Relaxed structures: amorphous Si50Al31Zr19 oxide

A learned potential made each cell by melting and quenching, and DFT then relaxed it at 0 K.

A cell of the glass, with its volume free (Al12O66Si18Zr6), relaxed in r2SCAN+rVV10:
102
Lattice="10.7927 0 0 0 10.7927 0 0 0 10.7927" pbc="T T T"
O 3.681 1.316 0.117
O 9.712 2.067 0.099
Al 5.188 2.292 0.246
Zr 10.609 10.027 0.21
O 6.799 3.206 0.426
O 1.235 0.564 0.599
Si 2.257 1.812 0.699
O 4.42 3.895 0.673
Al 9.252 6.613 0.728
Zr 7.998 1.554 0.87
O 3.288 6.417 0.889
Zr 4.932 10.17 0.857
O 8.842 10.403 1.158
Al 5.984 4.406 1.443
O 6.2 6.079 1.434
O 5.795 1.131 1.503
O 9.838 5.239 1.622
O 6.027 8.752 1.788
O 8.299 7.61 1.89
O 2.332 2.424 2.22
Si 6.672 7.354 2.228
O 10.609 9.004 2.313
O 3.63 10.089 2.287
O 1.519 5.225 2.422
Si 2.782 6.241 2.396
Al 8.861 9.21 2.417
O 8.353 2.258 2.681
Si 10.759 5.195 2.924
O 2.223 7.663 3.011
O 6.208 3.869 3.2
O 4.029 5.706 3.295
Al 3.199 9.095 3.584
Al 0.618 8.229 3.658
Si 2.629 2.573 3.773
Si 7.351 2.773 3.804
O 10.497 6.591 3.76
O 6.554 7.033 3.824
O 10.561 3.985 4.018
O 8.224 9.42 4.002
O 4.2 2.388 4.125
O 1.704 9.709 4.339
O 2.522 4.051 4.538
O 10.231 0.123 4.634
O 1.704 1.567 4.586
O 6.73 1.552 4.618
Zr 4.743 4.569 4.69
O 4.104 8.31 4.811
O 8.111 3.766 4.859
Si 1.001 0.205 5.055
Si 9.322 9.655 5.128
Al 5.174 1.441 5.293
Si 9.642 3.623 5.348
O 10.479 8.476 5.263
Si 6.853 7.033 5.403
Al 10.199 6.688 5.602
O 8.408 7.075 5.735
O 4.542 10.685 5.66
O 1.173 6.193 5.779
Si 2.034 4.872 5.958
O 5.881 5.84 6.017
Si 4.627 9.136 6.072
O 9.942 2.319 6.196
O 6.232 8.459 6.169
O 9.873 4.954 6.333
O 3.575 5.344 6.306
O 5.135 2.842 6.467
O 8.733 9.98 6.608
O 1.029 0.381 6.668
O 1.55 3.677 6.889
Al 1.615 1.985 7.348
O 3.85 8.745 7.438
Al 7.332 9.211 7.415
Zr 9.761 0.833 7.719
Al 4.659 5.759 7.714
O 6.269 10.547 7.742
O 3.229 1.71 7.845
Si 4.457 2.7 7.947
O 8.042 5.486 7.93
Si 9.612 5.237 7.971
O 10.429 6.693 8.113
O 8.047 1.589 8.338
O 0.464 1.842 8.648
O 4.141 4.179 8.563
O 7.704 8.079 8.604
Si 6.687 0.863 8.812
O 3.434 6.618 8.798
O 5.837 6.25 8.87
Si 3.296 8.272 8.916
O 10.099 4.186 9.01
Si 7.39 6.544 8.999
O 5.514 2.05 9.055
O 1.627 8.359 9.101
O 9.97 10.281 9.206
Si 0.559 7.148 9.42
Al 0.049 2.961 9.941
O 1.214 5.792 9.986
O 4.036 9.094 10.074
O 6.809 0.251 10.279
Zr 3.035 5.042 10.278
O 8.128 6.163 10.355
O 1.728 3.16 10.63
O 10.42 7.755 10.659

A cell of the glass, with its volume free (Al10O63Si17Zr7), relaxed in r2SCAN+rVV10:
97
Lattice="10.8236 0 0 0 10.8236 0 0 0 10.8236" pbc="T T T"
Si 7.429 6.674 0.027
O 3.886 2.239 0.072
O 7.825 8.246 0.065
O 9.177 2.304 0.231
Zr 2.573 3.75 0.173
O 3.578 5.739 0.235
Si 7.505 2.835 0.323
O 6.898 1.28 0.374
Al 8.567 0.569 0.499
O 10.544 7.274 0.845
Al 4.902 0.973 0.887
Si 10.63 2.852 0.938
Si 3.552 7.223 1.006
O 0.898 1.68 1.206
O 7.104 6.05 1.414
O 0.829 9.627 1.449
O 3.481 0.119 1.655
O 2.14 7.39 1.687
Al 1.724 0.216 1.795
O 7.374 3.442 1.771
Si 0.664 8.09 1.876
O 9.175 0.188 2.019
O 2.41 4.133 2.137
O 4.688 7.443 2.098
O 10.162 3.597 2.287
O 5.299 1.518 2.575
Si 7.305 6.144 3.02
O 8.902 5.89 3.215
Al 4.123 0.285 3.415
O 6.874 7.637 3.441
O 0.299 7.894 3.449
Zr 6.483 3.013 3.492
Si 9.686 4.514 3.544
Si 5.301 8.066 3.545
O 4.992 9.619 3.534
O 2.041 0.34 3.571
Si 8.951 0.358 3.574
O 6.415 5.005 3.702
O 7.906 1.53 3.955
Zr 2.345 4.28 4.037
O 4.205 3.464 4.194
O 0.261 5.067 4.19
O 8.362 9.836 4.212
O 10.372 0.76 4.366
O 8.81 3.696 4.586
Si 1.116 0.991 4.703
Al 0.608 6.741 4.667
O 2.324 6.24 4.807
O 1.436 2.592 4.907
O 4.751 7.295 4.85
O 4.112 0.979 5.072
Si 4.551 2.45 5.456
O 6.15 2.666 5.632
Al 3.337 7.351 5.772
Si 8.049 9.773 5.798
O 2.726 8.957 5.938
Zr 8.461 2.283 6.059
O 6.623 9.014 6.076
O 1.599 0.504 6.232
O 9.243 8.906 6.41
O 7.994 0.407 6.474
O 0.374 6.995 6.502
O 3.581 3.181 6.619
O 10.261 2.097 6.979
Si 2.195 9.981 7.035
O 1.176 4.537 7.051
Zr 1.255 2.548 7.218
O 8.243 3.778 7.338
O 2.889 6.587 7.428
O 7.26 6.783 7.414
Al 10.468 8.419 7.43
Si 1.312 6.037 7.539
Si 6.539 8.204 7.458
O 5.357 4.849 7.843
O 0.979 9.382 7.874
Si 4.374 3.557 8.026
O 4.981 8.129 8.077
O 3.339 10.41 8.168
Zr 7.387 5.027 8.418
O 4.959 2.157 8.456
O 7.212 9.19 8.578
O 2.143 1.926 8.886
O 3.333 4.344 9.047
O 0.776 6.309 9.025
O 9.664 8.109 9.007
Zr 4.272 6.262 9.134
Al 3.729 1.191 9.267
Al 4.331 9.358 9.261
Si 8.438 9.055 9.605
O 7.02 3.705 9.942
O 6.142 6.392 9.886
O 8.675 5.915 10.023
O 9.026 10.456 10.003
Al 10.28 6.75 10.074
O 4.74 10.773 10.174
O 3.784 8.054 10.367
O 0.562 3.869 10.746
